Relaxed point defects in Ge4As2Te7 (R-3m)

Each is one defect in a periodic cell, named by the atoms that it adds and removes. Nearby atoms may have rearranged, and its site needn't be the most stable one. Unless it was free, the lattice is the bulk crystal's, which may come from another functional.

One Te vacancy (As14Ge28Te48, charge +2), relaxed in r2SCAN+rVV10:
90
Lattice="-8.2817 -7.1722 0 2.0704 -10.7583 0 -4.1409 -2.3907 23.6841" pbc="T T T"
Te -4.041 -14.287 0.036
Te -6.106 -10.712 0.045
Te -1.977 -10.711 0.043
Te -8.197 -7.098 0.043
Te -4.048 -7.133 0.046
Te -1.97 -3.523 0.046
Te 0.098 -7.119 0.054
Ge -6.262 -13.18 1.711
Ge -2.11 -13.18 1.691
Ge -4.188 -9.613 1.745
Ge -0.056 -9.593 1.7
Ge -2.115 -6.025 1.68
Ge -6.274 -5.943 1.668
Ge -0.01 -2.453 1.682
Te 0.098 -4.693 3.526
Te -6.101 -15.479 3.576
Te -4.031 -11.895 3.558
Te 0.118 -11.894 3.562
Te -6.108 -8.291 3.563
Te -1.985 -8.288 3.566
Te -4.042 -4.717 3.591
Ge -2.029 -10.808 5.103
Ge -6.286 -10.656 5.126
Ge -4.173 -14.461 5.285
Ge -8.354 -7.172 5.293
Ge -4.182 -7.161 5.291
Ge -0.07 -7.208 5.295
Ge -2.077 -3.648 5.281
Te -8.159 -9.534 7.023
Te 0.028 -9.439 7.031
Te -6.131 -13.146 7.147
Te -1.968 -13.07 7.076
Te -4.059 -9.558 7.114
Te -6.125 -5.943 7.053
Te -2 -5.918 7.079
As -6.431 -15.313 8.707
As -6.092 -8.673 8.676
As -0.214 -12.109 8.881
As -8.433 -11.939 8.883
As -2.159 -8.4 8.945
As -4.285 -4.908 8.885
As -4.175 -12.084 9.006
Te -8.292 -14.235 10.435
Te -6.143 -10.741 10.436
Te -4.104 -14.328 10.517
Te -2.031 -10.752 10.502
Te -4.126 -7.145 10.462
Te -2.063 -3.52 10.488
Te -8.165 -16.761 13.232
Te -6.151 -13.145 13.248
Te -1.999 -13.143 13.23
Te -8.216 -9.52 13.268
Te -4.097 -9.548 13.262
Te -6.187 -5.986 13.284
Te -2.02 -5.978 13.254
As -10.447 -8.396 14.74
As -6.312 -15.608 14.767
As -8.402 -12.022 14.785
As -4.261 -11.989 14.762
As -6.355 -8.416 14.834
As -2.224 -8.409 14.797
As -4.256 -4.811 14.75
Te -8.231 -14.321 16.707
Te -4.091 -14.323 16.713
Te -10.306 -10.751 16.696
Te -6.175 -10.747 16.705
Te -2.023 -10.743 16.708
Te -4.085 -7.156 16.691
Te -8.241 -7.145 16.715
Ge -10.429 -13.189 18.318
Ge -6.298 -13.19 18.333
Ge -2.165 -13.191 18.335
Ge -8.379 -9.604 18.319
Ge -4.22 -9.612 18.325
Ge -8.399 -16.784 18.361
Ge -6.315 -5.994 18.354
Te -10.278 -15.491 20.211
Te -6.132 -15.514 20.214
Te -8.203 -11.909 20.215
Te -4.049 -11.916 20.207
Te -10.261 -8.326 20.221
Te -6.121 -8.332 20.208
Te -4.051 -4.746 20.225
Ge -8.352 -14.357 21.835
Ge -10.409 -17.979 21.853
Ge -4.214 -14.384 21.871
Ge -10.424 -10.803 21.868
Ge -6.285 -10.789 21.873
Ge -8.341 -7.224 21.884
Ge -4.209 -7.211 21.855

One Te vacancy (As14Ge28Te48, charge -2), relaxed in r2SCAN+rVV10:
90
Lattice="-8.2817 -7.1722 0 2.0704 -10.7583 0 -4.1409 -2.3907 23.6841" pbc="T T T"
Te -0.006 -7.084 0.002
Ge 0.021 -9.763 1.833
Ge -4.12 -9.654 1.787
Ge 0.008 -2.457 1.782
Ge -6.338 -13.139 1.906
Ge -6.068 -6.013 1.986
Ge -2.048 -13.405 2.073
Ge -2.224 -5.893 2.058
Ge -4.281 -4.862 3.406
Te -6.223 -15.488 3.474
Te -0.02 -11.986 3.492
Te -4.138 -11.878 3.469
Te -6.223 -8.308 3.455
Te -2.059 -8.274 3.481
Te -0.047 -4.681 3.493
Ge -3.949 -14.592 5.089
Ge -4.059 -6.953 5.139
Ge -0.041 -7.221 5.336
Ge -6.178 -10.778 5.358
Ge -2.056 -10.783 5.382
Ge -8.243 -7.173 5.395
Te -6.172 -13.119 6.914
Te -2.019 -13.094 6.945
Te -4.128 -9.498 6.938
Te 0.016 -9.499 6.92
Te -6.195 -5.935 6.929
Te -8.267 -9.518 6.969
Te -2.095 -5.914 6.951
As -3.936 -11.966 8.638
As -8.052 -12.096 8.736
As -6.441 -8.582 8.742
As -2.126 -8.116 8.763
As -6.129 -15.627 8.898
As -0.119 -12.01 8.948
As -4.08 -4.791 9.04
Te -6.279 -10.752 10.332
Te -2.124 -10.712 10.319
Te -8.274 -14.269 10.352
Te -4.144 -14.278 10.351
Te -8.344 -7.127 10.42
Te -2.091 -3.497 10.439
Te -4.085 -7.057 10.455
Te -8.216 -16.673 13.298
Te -6.138 -13.093 13.31
Te -2.02 -13.096 13.321
Te -8.211 -9.489 13.315
Te -4.071 -9.52 13.298
Te -6.117 -5.918 13.281
Te -1.97 -5.896 13.296
As -4.13 -4.819 14.834
As -6.191 -15.594 14.881
As -8.26 -12.041 14.883
As -4.126 -12.033 14.922
As -10.321 -8.461 14.901
As -2.047 -8.456 14.864
As -6.171 -8.442 14.862
Te -8.221 -14.266 16.676
Te -4.099 -14.268 16.683
Te -10.298 -10.671 16.698
Te -6.154 -10.668 16.691
Te -2.028 -10.672 16.683
Te -8.223 -7.081 16.687
Te -4.072 -7.079 16.707
Ge -4.139 -9.606 18.427
Ge -8.239 -16.783 18.461
Ge -10.326 -13.211 18.48
Ge -6.174 -13.188 18.494
Ge -2.05 -13.193 18.474
Ge -8.291 -9.598 18.485
Ge -6.159 -6.055 18.469
Te -10.31 -15.451 20.168
Te -6.175 -15.463 20.15
Te -4.105 -11.852 20.161
Te -8.235 -11.842 20.169
Te -10.314 -8.281 20.157
Te -6.166 -8.257 20.174
Te -4.09 -4.681 20.168
Ge -8.252 -14.447 21.957
Ge -4.094 -14.377 22.005
Ge -10.323 -10.793 22.017
Ge -6.186 -10.828 22.039
Ge -4.158 -7.257 22.015
Ge -8.323 -7.213 22.033
Ge -10.384 -17.912 22.107
Te -8.273 -16.652 23.644
Te -10.34 -20.249 23.661
Te -10.313 -13.071 23.672
Te -6.191 -13.087 23.669
Te -8.281 -9.482 23.664
Te -6.205 -5.889 23.653

One Te vacancy (As14Ge28Te48, charge -3, atomic moments summing to 0.7 μB), loosely relaxed in r2SCAN+rVV10:
90
Lattice="-8.2817 -7.1722 0 2.0704 -10.7583 0 -4.1409 -2.3907 23.6841" pbc="T T T"
Ge -4.124 -9.635 1.802
Ge 0.024 -2.431 1.82
Ge -6.335 -13.129 1.916
Ge 0.03 -9.726 1.86
Ge -6.009 -5.931 2.005
Ge -2.034 -13.403 2.083
Ge -2.209 -5.87 2.061
Ge -4.24 -4.834 3.438
Te -6.222 -15.488 3.474
Te -0.013 -11.973 3.504
Te -4.144 -11.896 3.466
Te -6.224 -8.31 3.458
Te -2.072 -8.3 3.48
Te -0.051 -4.693 3.503
Ge -3.905 -14.556 5.117
Ge -4.027 -6.901 5.145
Ge -6.165 -10.745 5.349
Ge 0.002 -7.21 5.331
Ge -2.05 -10.776 5.369
Ge -8.253 -7.191 5.377
Te -6.178 -13.123 6.922
Te -2.02 -13.112 6.929
Te -4.127 -9.515 6.942
Te 0.004 -9.511 6.92
Te -6.196 -5.941 6.926
Te -8.264 -9.529 6.968
Te -2.073 -5.912 6.958
As -3.927 -11.953 8.635
As -8.077 -12.061 8.73
As -6.416 -8.548 8.743
As -2.104 -8.125 8.763
As -6.12 -15.584 8.872
As -0.083 -12.014 8.924
As -4.083 -4.805 8.977
Te -8.29 -14.269 10.344
Te -4.157 -14.293 10.335
Te -6.27 -10.746 10.319
Te -2.114 -10.717 10.303
Te -8.344 -7.128 10.387
Te -4.101 -7.07 10.417
Te -2.097 -3.522 10.407
Te -8.226 -16.7 13.303
Te -6.141 -13.11 13.312
Te -2.021 -13.116 13.332
Te -8.22 -9.512 13.332
Te -4.076 -9.53 13.315
Te -6.128 -5.94 13.304
Te -1.976 -5.92 13.309
As -6.196 -15.572 14.883
As -8.26 -12.017 14.878
As -4.118 -12.003 14.922
As -10.323 -8.433 14.899
As -6.169 -8.406 14.875
As -2.037 -8.422 14.874
As -4.129 -4.79 14.862
Te -8.238 -14.294 16.674
Te -4.105 -14.291 16.67
Te -10.316 -10.701 16.681
Te -6.165 -10.692 16.684
Te -2.039 -10.697 16.677
Te -8.238 -7.11 16.678
Te -4.092 -7.112 16.693
Ge -4.136 -9.594 18.432
Ge -8.233 -16.76 18.472
Ge -10.326 -13.188 18.484
Ge -6.177 -13.168 18.488
Ge -2.048 -13.183 18.471
Ge -8.289 -9.589 18.478
Ge -6.169 -6.038 18.464
Te -6.189 -15.486 20.146
Te -10.324 -15.472 20.163
Te -8.254 -11.882 20.165
Te -4.122 -11.886 20.159
Te -10.325 -8.308 20.154
Te -6.187 -8.292 20.157
Te -4.102 -4.712 20.163
Ge -8.254 -14.428 21.987
Ge -4.075 -14.349 22.035
Ge -10.334 -10.778 22.02
Ge -8.308 -7.195 22.03
Ge -4.162 -7.242 22.01
Ge -10.378 -17.907 22.104
Ge -6.195 -10.825 22.059
Te -8.285 -16.682 23.656
Te -10.336 -13.094 23.664
Te -6.203 -13.105 23.674
Te -2.08 -13.1 23.657
Te -8.286 -9.501 23.664
Te -4.15 -9.496 23.678
Te -6.215 -5.914 23.67

One As vacancy (As13Ge28Te49, charge -3), relaxed in r2SCAN+rVV10:
90
Lattice="-8.2817 -7.1722 0 2.0704 -10.7583 0 -4.1409 -2.3907 23.6841" pbc="T T T"
Ge -6.161 -13.114 1.821
Ge -2.009 -13.127 1.797
Ge -4.095 -9.514 1.84
Ge 0.053 -9.537 1.824
Ge -2.031 -5.967 1.823
Ge 0.054 -2.386 1.848
Ge -6.183 -5.938 1.862
Te -6.271 -15.573 3.425
Te -4.217 -11.967 3.434
Te -0.075 -11.988 3.415
Te -6.282 -8.395 3.44
Te -2.133 -8.359 3.417
Te -4.216 -4.783 3.435
Te -0.073 -4.798 3.42
Ge -4.115 -14.298 5.417
Ge -6.163 -10.757 5.397
Ge -2.001 -10.843 5.393
Ge -4.089 -7.157 5.377
Ge -8.242 -7.08 5.398
Ge -2.053 -3.629 5.411
Ge -0.053 -7.157 5.46
Te -0.071 -9.574 6.926
Te -6.275 -13.161 6.963
Te -2.128 -13.169 6.954
Te -8.368 -9.587 6.984
Te -4.196 -9.579 6.952
Te -6.286 -5.981 6.97
Te -2.154 -6.014 6.967
As -6.04 -8.35 8.925
As -6.176 -15.516 9.012
As -4.142 -12.075 9.042
As 0.114 -11.986 9.029
As -8.325 -11.79 8.999
As -2.103 -8.387 9.111
Te -4.234 -14.392 10.441
Te -6.316 -10.764 10.444
Te -4.205 -7.192 10.428
Te -2.146 -3.537 10.351
Te -8.422 -14.352 10.507
Te -2.184 -10.839 10.527
Te -8.307 -7.142 10.479
Te -8.281 -16.762 13.207
Te -6.221 -13.171 13.232
Te -2.042 -13.199 13.218
Te -4.146 -9.636 13.205
Te -6.192 -6.018 13.242
Te -2.092 -5.977 13.212
Te -8.232 -9.567 13.265
As -6.037 -15.456 14.801
As -3.954 -11.857 14.793
As -6.154 -8.39 14.792
As -10.208 -8.259 14.83
As -1.939 -8.236 14.795
As -4.025 -4.716 14.838
As -8.09 -11.91 14.856
Te -8.337 -14.363 16.604
Te -4.179 -14.38 16.623
Te -10.406 -10.781 16.629
Te -6.232 -10.794 16.621
Te -2.102 -10.777 16.597
Te -8.317 -7.201 16.621
Te -4.167 -7.205 16.635
Ge -8.19 -16.716 18.427
Ge -10.303 -13.123 18.362
Ge -1.979 -13.103 18.372
Ge -8.197 -9.54 18.387
Ge -4.054 -9.503 18.421
Ge -6.108 -5.922 18.372
Ge -6.141 -13.132 18.461
Te -10.41 -15.574 20.097
Te -6.271 -15.59 20.095
Te -8.351 -12 20.093
Te -4.209 -11.992 20.096
Te -10.417 -8.398 20.089
Te -6.278 -8.415 20.086
Te -4.213 -4.812 20.095
Ge -6.174 -10.719 21.941
Ge -4.075 -7.139 21.941
Ge -10.294 -17.91 21.959
Ge -8.22 -14.301 21.961
Ge -4.074 -14.311 21.96
Ge -10.289 -10.726 21.968
Ge -8.211 -7.144 21.973
Te -8.352 -16.772 23.595
Te -10.419 -13.188 23.593
Te -6.29 -13.174 23.603
Te -2.129 -13.18 23.599
Te -8.346 -9.589 23.592
Te -4.229 -9.588 23.594
Te -6.274 -5.986 23.593

One Ge vacancy (As14Ge27Te49, charge -2), relaxed in r2SCAN+rVV10:
90
Lattice="-8.2817 -7.1722 0 2.0704 -10.7583 0 -4.1409 -2.3907 23.6841" pbc="T T T"
Ge -1.982 -13.046 1.818
Ge 0.045 -9.467 1.793
Ge -6.183 -5.949 1.816
Ge -2.034 -5.935 1.786
Ge 0.102 -2.331 1.754
Ge -6.163 -13.254 1.874
Ge -4.229 -9.491 1.918
Te -6.294 -15.62 3.485
Te -4.235 -12.033 3.496
Te -0.063 -11.992 3.502
Te -6.334 -8.411 3.481
Te -2.167 -8.435 3.484
Te -4.242 -4.856 3.494
Te -0.102 -4.838 3.476
Ge -6.183 -10.739 5.298
Ge -1.985 -10.738 5.285
Ge -4.114 -7.062 5.3
Ge 0.051 -7.135 5.297
Ge -2.013 -3.509 5.285
Ge -4.15 -14.317 5.36
Te -6.288 -13.191 6.94
Te -0.025 -9.608 6.939
Te -2.137 -6.022 6.944
Te -2.157 -13.202 6.965
Te -8.367 -9.571 6.97
Te -4.234 -9.632 6.96
Te -6.273 -6.028 7.005
As -1.853 -8.373 8.688
As -4.099 -11.855 8.805
As -8.314 -11.708 8.804
As -6.132 -8.305 8.827
As -4.314 -4.88 8.764
As -6.19 -15.51 8.902
As 0.016 -11.957 8.906
Te -2.164 -10.781 10.349
Te -8.384 -14.393 10.354
Te -4.251 -14.401 10.383
Te -6.318 -10.765 10.376
Te -8.383 -7.199 10.378
Te -4.264 -7.201 10.352
Te -2.151 -3.574 10.386
Te -6.185 -13.203 13.249
Te -2.014 -13.191 13.244
Te -2.036 -5.998 13.248
Te -8.266 -16.769 13.273
Te -8.21 -9.592 13.286
Te -4.12 -9.606 13.261
Te -6.22 -6.033 13.26
As -6.053 -15.438 14.831
As -3.969 -11.838 14.824
As -6.106 -8.292 14.805
As -1.909 -8.223 14.845
As -3.96 -4.653 14.81
As -8.093 -11.843 14.85
As -10.201 -8.215 14.875
Te -8.309 -14.387 16.681
Te -4.153 -14.391 16.686
Te -10.366 -10.799 16.673
Te -6.217 -10.811 16.688
Te -2.08 -10.801 16.665
Te -8.305 -7.216 16.698
Te -4.155 -7.218 16.703
Ge -8.197 -16.68 18.444
Ge -10.292 -13.084 18.399
Ge -6.115 -13.103 18.417
Ge -1.986 -13.075 18.41
Ge -8.193 -9.503 18.418
Ge -4.075 -9.46 18.423
Ge -6.118 -5.9 18.414
Te -10.419 -15.602 20.17
Te -6.271 -15.627 20.176
Te -4.204 -12.052 20.169
Te -8.349 -12.032 20.177
Te -6.276 -8.458 20.167
Te -10.419 -8.432 20.161
Te -4.203 -4.846 20.157
Ge -10.288 -17.865 21.946
Ge -8.218 -14.283 21.979
Ge -4.125 -14.274 21.982
Ge -10.285 -10.744 21.969
Ge -6.169 -10.716 21.968
Ge -8.236 -7.14 21.993
Ge -4.085 -7.077 21.962
Te -8.373 -16.814 23.664
Te -10.424 -13.206 23.653
Te -6.283 -13.229 23.669
Te -2.16 -13.212 23.666
Te -8.362 -9.644 23.672
Te -4.228 -9.625 23.665
Te -6.296 -6.062 23.674

One interstitial Te atom (As14Ge28Te50, charge -2), relaxed in r2SCAN+rVV10:
92
Lattice="-8.2817 -7.1722 0 2.0704 -10.7583 0 -4.1409 -2.3907 23.6841" pbc="T T T"
Ge -2.089 -13.141 1.748
Ge -4.203 -9.594 1.71
Ge -0.048 -9.61 1.716
Ge -6.233 -5.997 1.703
Ge -2.059 -5.948 1.737
Ge -0.036 -2.412 1.746
Ge -6.242 -13.147 1.75
Te -6.289 -15.519 3.33
Te -4.23 -11.951 3.342
Te -0.053 -11.944 3.343
Te -2.168 -8.362 3.341
Te -0.095 -4.761 3.346
Te -6.277 -8.334 3.354
Te -4.204 -4.76 3.376
Ge -0.107 -7.297 5.108
Ge -4.226 -14.46 5.182
Ge -2.152 -10.76 5.167
Ge -6.204 -10.65 5.192
Ge -4.248 -7.2 5.229
Ge -8.431 -7.137 5.242
Ge -2.109 -3.712 5.247
Te -6.421 -13.084 6.666
Te -0.144 -9.557 6.691
Te -2.236 -13.249 6.774
Te -4.213 -9.626 6.751
Te -6.319 -5.97 6.83
Te -2.158 -6.016 6.824
Te -8.405 -9.417 6.86
As -4.361 -12.196 8.618
As -4.196 -5.002 8.622
As -6.536 -15.096 8.748
As -0.367 -12.181 8.744
As -8.384 -11.774 8.662
As -6.15 -8.463 8.798
As -1.998 -8.833 9.214
Te -7.72 -17.131 10.239
Te -4.295 -14.419 10.159
Te -6.364 -10.776 10.169
Te -2.565 -11.132 10.337
Te -3.955 -7.353 10.303
Te -2.212 -3.596 10.273
Te -8.149 -13.813 10.403
Te -7.186 -7.234 10.893
Te -1.993 -13.162 13.443
Te -6.074 -13.125 13.44
Te -8.23 -9.599 13.406
Te -4.07 -9.551 13.389
Te -1.955 -5.954 13.401
Te -8.176 -16.686 13.561
Te -5.982 -5.851 13.56
As -8.238 -11.882 14.922
As -4.092 -11.92 14.944
As -10.259 -8.336 15.021
As -6.093 -8.318 14.968
As -1.969 -8.292 15.007
As -6.131 -15.444 15.074
As -4.066 -4.669 15.068
Te -8.253 -14.33 16.784
Te -4.059 -14.289 16.8
Te -10.235 -10.715 16.818
Te -6.155 -10.723 16.768
Te -2.009 -10.726 16.783
Te -8.225 -7.156 16.774
Te -4.107 -7.158 16.777
Ge -8.25 -16.711 18.45
Ge -10.304 -13.123 18.524
Ge -6.153 -13.092 18.524
Ge -1.998 -13.108 18.506
Ge -8.229 -9.544 18.475
Ge -4.104 -9.538 18.459
Ge -6.157 -5.956 18.504
Te -10.332 -15.523 20.19
Te -6.192 -15.513 20.196
Te -8.269 -11.944 20.201
Te -4.13 -11.945 20.187
Te -10.328 -8.344 20.204
Te -6.181 -8.342 20.202
Te -4.126 -4.758 20.196
Ge -8.288 -14.348 21.941
Ge -4.141 -14.339 21.944
Ge -4.142 -7.177 21.947
Ge -10.321 -17.903 21.977
Ge -10.341 -10.724 21.975
Ge -6.184 -10.744 21.983
Ge -8.269 -7.168 21.96
Te -8.315 -16.725 23.621
Te -10.38 -13.123 23.608
Te -6.249 -13.133 23.611
Te -2.106 -13.12 23.621
Te -8.313 -9.543 23.615
Te -4.157 -9.546 23.607
Te -6.238 -5.956 23.618

One interstitial Te atom (As14Ge28Te50, charge -1, atomic moments summing to 0.6 μB), relaxed in r2SCAN+rVV10:
92
Lattice="-8.2817 -7.1722 0 2.0704 -10.7583 0 -4.1409 -2.3907 23.6841" pbc="T T T"
Ge -6.27 -13.208 1.731
Ge -2.119 -13.242 1.715
Ge -4.232 -9.65 1.715
Ge -0.087 -9.656 1.703
Ge -6.274 -6.08 1.692
Ge -0.065 -2.487 1.737
Ge -2.104 -6.028 1.752
Te -6.232 -15.472 3.359
Te -4.184 -11.893 3.378
Te 0.004 -11.875 3.381
Te -6.244 -8.28 3.392
Te -2.133 -8.301 3.367
Te -4.165 -4.712 3.402
Te -0.058 -4.691 3.382
Ge -0.095 -7.347 5.088
Ge -4.278 -14.491 5.202
Ge -2.151 -10.861 5.194
Ge -6.197 -10.767 5.181
Ge -4.255 -7.291 5.224
Ge -8.449 -7.223 5.198
Ge -2.171 -3.76 5.218
Te -6.372 -13.076 6.72
Te -0.085 -9.512 6.713
Te -2.208 -13.211 6.773
Te -4.166 -9.606 6.791
Te -8.356 -9.429 6.899
Te -6.281 -5.968 6.872
Te -2.119 -5.994 6.861
As -0.295 -12.246 8.618
As -4.213 -5.104 8.553
As -4.392 -12.187 8.718
As -6.205 -8.569 8.695
As -6.517 -15.175 8.784
As -8.432 -11.85 8.757
As -2.08 -8.809 9.047
Te -7.563 -17.238 10.237
Te -4.315 -14.38 10.229
Te -6.33 -10.772 10.21
Te -3.962 -7.273 10.248
Te -2.134 -3.519 10.302
Te -8.262 -13.937 10.411
Te -2.503 -11.044 10.368
Te -7.051 -7.208 10.878
Te -1.955 -13.106 13.447
Te -6.094 -13.035 13.372
Te -8.191 -9.509 13.414
Te -4.057 -9.453 13.378
Te -1.96 -5.844 13.38
Te -8.194 -16.595 13.516
Te -5.988 -5.795 13.539
As -8.251 -11.954 14.877
As -6.174 -8.389 14.945
As -4.138 -12.029 14.952
As -10.33 -8.442 14.999
As -2.077 -8.415 14.969
As -6.223 -15.555 15.064
As -4.069 -4.761 15.069
Te -8.228 -14.239 16.793
Te -4.047 -14.212 16.79
Te -6.136 -10.657 16.781
Te -10.221 -10.641 16.817
Te -2.002 -10.646 16.771
Te -8.21 -7.058 16.78
Te -4.088 -7.067 16.809
Ge -4.142 -9.608 18.442
Ge -8.292 -16.746 18.455
Ge -10.372 -13.194 18.503
Ge -6.242 -13.167 18.481
Ge -2.046 -13.177 18.5
Ge -8.254 -9.607 18.487
Ge -6.219 -6.021 18.494
Te -10.303 -15.434 20.202
Te -6.175 -15.417 20.21
Te -8.225 -11.836 20.207
Te -4.085 -11.841 20.194
Te -10.294 -8.241 20.211
Te -6.151 -8.244 20.21
Te -4.095 -4.649 20.213
Ge -10.388 -17.993 21.942
Ge -8.327 -14.416 21.934
Ge -4.192 -14.4 21.941
Ge -8.305 -7.235 21.946
Ge -4.17 -7.243 21.948
Ge -10.391 -10.788 21.959
Ge -6.234 -10.82 21.965
Te -10.354 -20.222 23.633
Te -6.217 -13.057 23.64
Te -10.345 -13.043 23.624
Te -8.264 -9.463 23.631
Te -4.114 -9.461 23.627
Te -6.202 -5.877 23.634
Te -8.263 -16.629 23.653

One interstitial As atom (As15Ge28Te49, charge +5), relaxed in r2SCAN+rVV10:
92
Lattice="-8.2817 -7.1722 0 2.0704 -10.7583 0 -4.1409 -2.3907 23.6841" pbc="T T T"
Te -4.118 -14.372 0.085
Te -6.184 -10.776 0.073
Te -2.049 -10.776 0.079
Te -8.258 -7.193 0.08
Te -4.117 -7.2 0.059
Te 0.014 -7.215 0.076
Te -2.052 -3.613 0.092
Ge -6.301 -13.163 1.628
Ge -2.107 -13.136 1.617
Ge -4.198 -9.579 1.642
Ge -0.043 -9.61 1.626
Ge -6.255 -5.974 1.619
Ge -2.132 -6.004 1.622
Ge -0.05 -2.398 1.651
Te -4.132 -11.975 3.548
Te -6.187 -15.577 3.589
Te 0.011 -11.979 3.579
Te -6.195 -8.365 3.572
Te -2.022 -8.411 3.59
Te -4.098 -4.803 3.569
Te 0.009 -4.806 3.561
Ge -6.311 -10.728 5.016
Ge -4.182 -14.409 5.079
Ge -2.137 -10.851 5.137
Ge -4.062 -7.133 5.072
Ge -8.357 -7.195 5.233
Ge 0.007 -7.198 5.189
Ge -2.106 -3.588 5.259
Te -6.107 -12.963 6.973
Te -0.114 -9.679 7.019
Te -6.093 -6.037 6.98
Te -2.027 -13.183 7.079
Te -8.256 -9.622 7.122
Te -2.049 -5.991 7.091
Te -4.145 -9.55 7.18
As -5.287 -14.991 8.478
As -0.127 -12.213 8.727
As -8.28 -11.945 8.841
As -3.954 -4.865 8.817
As -4.072 -11.722 8.928
As -6.264 -8.417 8.94
As -2.331 -8.387 8.868
As -7.195 -16.162 9.331
Te -2.069 -3.656 10.422
Te -6.235 -10.725 10.463
Te -2.105 -10.72 10.474
Te -4.163 -7.166 10.468
Te -3.936 -14.238 10.578
Te -8.462 -14.318 10.748
Te -8.306 -7.404 10.745
Te -8.262 -16.765 13.306
Te -6.185 -13.155 13.296
Te -2.076 -13.161 13.34
Te -8.25 -9.571 13.335
Te -4.121 -9.569 13.266
Te -6.17 -5.983 13.313
Te -2.032 -5.997 13.319
As -6.306 -15.511 14.779
As -8.375 -12.009 14.821
As -4.241 -11.924 14.797
As -2.172 -8.37 14.757
As -10.4 -8.342 14.828
As -6.281 -8.332 14.799
As -4.318 -4.704 14.857
Te -8.289 -7.19 16.744
Te -8.279 -14.347 16.758
Te -4.153 -14.345 16.753
Te -10.353 -10.772 16.766
Te -6.214 -10.771 16.781
Te -2.067 -10.778 16.77
Te -4.146 -7.185 16.76
Ge -8.373 -16.754 18.336
Ge -10.446 -13.138 18.315
Ge -2.156 -13.132 18.345
Ge -4.232 -9.552 18.318
Ge -8.38 -9.547 18.313
Ge -6.287 -5.968 18.337
Ge -6.329 -13.125 18.363
Te -6.197 -8.394 20.249
Te -10.336 -15.557 20.272
Te -6.188 -15.559 20.256
Te -8.279 -11.972 20.257
Te -4.119 -11.977 20.263
Te -10.336 -8.382 20.255
Te -4.135 -4.824 20.268
Ge -10.418 -17.933 21.823
Ge -8.36 -14.329 21.827
Ge -4.207 -14.349 21.811
Ge -10.44 -10.776 21.83
Ge -6.29 -10.752 21.814
Ge -8.36 -7.175 21.826
Ge -4.224 -7.204 21.822

One interstitial As atom (As15Ge28Te49, charge +3), loosely relaxed in r2SCAN+rVV10:
92
Lattice="-8.2817 -7.1722 0 2.0704 -10.7583 0 -4.1409 -2.3907 23.6841" pbc="T T T"
Te -4.139 -14.342 0.001
Te -6.215 -10.758 0.008
Te -2.076 -10.751 0.006
Te -0.002 -7.17 0.004
Ge -6.239 -13.163 1.706
Ge -2.093 -13.114 1.712
Ge -4.162 -9.557 1.744
Ge -0.015 -9.603 1.692
Ge -6.179 -5.972 1.744
Ge -2.081 -6.018 1.707
Ge 0 -2.41 1.741
Te -6.216 -15.531 3.448
Te -4.162 -11.937 3.442
Te -0.032 -11.943 3.437
Te -6.229 -8.353 3.44
Te -2.085 -8.355 3.429
Te -4.167 -4.767 3.45
Te -0.013 -4.76 3.456
Ge -4.1 -7.134 5.125
Ge -4.196 -14.38 5.151
Ge -2.112 -10.832 5.173
Ge -6.275 -10.747 5.187
Ge -8.323 -7.173 5.19
Ge -0.007 -7.197 5.188
Ge -2.056 -3.599 5.238
Te -6.249 -13.119 6.858
Te -2.108 -13.133 6.894
Te -8.319 -9.559 6.907
Te -0.049 -9.563 6.862
Te -4.165 -9.547 6.918
Te -6.228 -5.984 6.856
Te -2.088 -5.973 6.889
As -6.233 -15.584 8.478
As -0.187 -12.067 8.693
As -8.254 -11.897 8.731
As -4.192 -11.866 8.672
As -4.115 -4.92 8.714
As -6.17 -8.38 8.769
As -2.11 -8.448 8.76
Te -4.223 -14.34 10.189
Te -8.345 -7.12 10.213
Te -8.326 -14.333 10.273
Te -2.165 -10.751 10.294
Te -6.263 -10.725 10.301
Te -4.178 -7.175 10.316
Te -2.147 -3.594 10.267
As -6.109 -15.579 11.843
Te -1.973 -13.134 13.378
Te -8.232 -9.596 13.377
Te -4.071 -9.557 13.41
Te -6.164 -5.982 13.423
Te -2.027 -5.965 13.372
Te -8.194 -16.729 13.479
Te -6.123 -13.189 13.468
As -8.322 -11.948 14.916
As -4.047 -4.652 14.941
As -3.995 -11.867 14.971
As -6.259 -8.489 14.962
As -10.314 -8.395 14.982
As -2.107 -8.255 14.97
As -6.193 -15.509 15.198
Te -8.259 -14.333 16.819
Te -4.083 -14.33 16.819
Te -10.327 -10.762 16.766
Te -6.175 -10.751 16.768
Te -2.034 -10.769 16.789
Te -8.242 -7.192 16.827
Te -4.126 -7.168 16.79
Ge -4.15 -9.543 18.443
Ge -8.246 -16.715 18.516
Ge -10.4 -13.182 18.524
Ge -6.173 -13.173 18.504
Ge -2.036 -13.083 18.511
Ge -8.211 -9.566 18.518
Ge -6.205 -5.956 18.487
Te -10.33 -15.544 20.23
Te -6.206 -15.536 20.228
Te -8.262 -11.958 20.24
Te -4.104 -11.951 20.245
Te -10.324 -8.371 20.243
Te -6.195 -8.379 20.226
Te -4.116 -4.789 20.249
Ge -8.319 -14.363 21.936
Ge -10.335 -10.778 21.943
Ge -6.223 -10.75 21.936
Ge -10.337 -17.965 21.965
Ge -4.136 -14.314 21.975
Ge -8.262 -7.176 21.983
Ge -4.123 -7.131 21.983
Te -12.414 -9.563 23.671
Te -8.274 -9.555 23.676
Te -6.207 -5.963 23.678
